Relaxed crystal structures

ThTe3 (Cmcm), relaxed in r2SCAN+D4:
{"group": "Cmcm", "cell": {"a": 4.508, "b": 25.191, "c": 4.527}, "sites": [["Th", "4c", 0, 0.1631, 0.25], ["Te", "4c", 0, 0.9272, 0.25], ["Te", "4c", 0, 0.5729, 0.25], ["Te", "4c", 0, 0.2947, 0.25]]}

ThTe3 (P21/m), relaxed in r2SCAN+D4:
{"group": "P2_1/m", "cell": {"a": 6.233, "b": 4.425, "c": 10.586, "beta": 97.65}, "sites": [["Th", "2e", 0.215, 0.25, 0.3421], ["Te", "2e", 0.0525, 0.25, 0.8298], ["Te", "2e", 0.613, 0.25, 0.8408], ["Te", "2e", 0.7354, 0.25, 0.4375]]}

LaTe3 (P21/m), relaxed in r2SCAN+D4:
{"group": "P2_1/m", "cell": {"a": 6.332, "b": 4.53, "c": 10.245, "beta": 99.47}, "sites": [["La", "2e", 0.2168, 0.25, 0.3519], ["Te", "2e", 0.0716, 0.25, 0.8292], ["Te", "2e", 0.6756, 0.25, 0.8922], ["Te", "2e", 0.7274, 0.25, 0.4197]]}

AcTe3 (Cmcm), relaxed in r2SCAN+D4:
{"group": "Cmcm", "cell": {"a": 4.477, "b": 27.406, "c": 4.477}, "sites": [["Ac", "4c", 0, 0.1684, 0.25], ["Te", "4c", 0, 0.2952, 0.25], ["Te", "4c", 0, 0.569, 0.25], ["Te", "4c", 0, 0.9312, 0.25]]}

AcTe3 (Cmcm), relaxed in vdW-DF-cx:
{"group": "Cmcm", "cell": {"a": 4.457, "b": 26.783, "c": 4.47}, "sites": [["Ac", "4c", 0, 0.1676, 0.25], ["Te", "4c", 0, 0.2956, 0.25], ["Te", "4c", 0, 0.5675, 0.25], ["Te", "4c", 0, 0.9326, 0.25]]}

BiTe3 (Cmcm), relaxed in r2SCAN+D4:
{"group": "Cmcm", "cell": {"a": 4.431, "b": 26.296, "c": 4.322}, "sites": [["Bi", "4c", 0, 0.1724, 0.25], ["Te", "4c", 0, 0.2933, 0.25], ["Te", "4c", 0, 0.5703, 0.25], ["Te", "4c", 0, 0.9309, 0.25]]}

NdTe3 (P21/m), relaxed in r2SCAN+D4:
{"group": "P2_1/m", "cell": {"a": 6.255, "b": 4.32, "c": 10.532, "beta": 101.1}, "sites": [["Nd", "2e", 0.2038, 0.25, 0.3489], ["Te", "2e", 0.0958, 0.25, 0.8325], ["Te", "2e", 0.6849, 0.25, 0.8759], ["Te", "2e", 0.7236, 0.25, 0.4256]]}
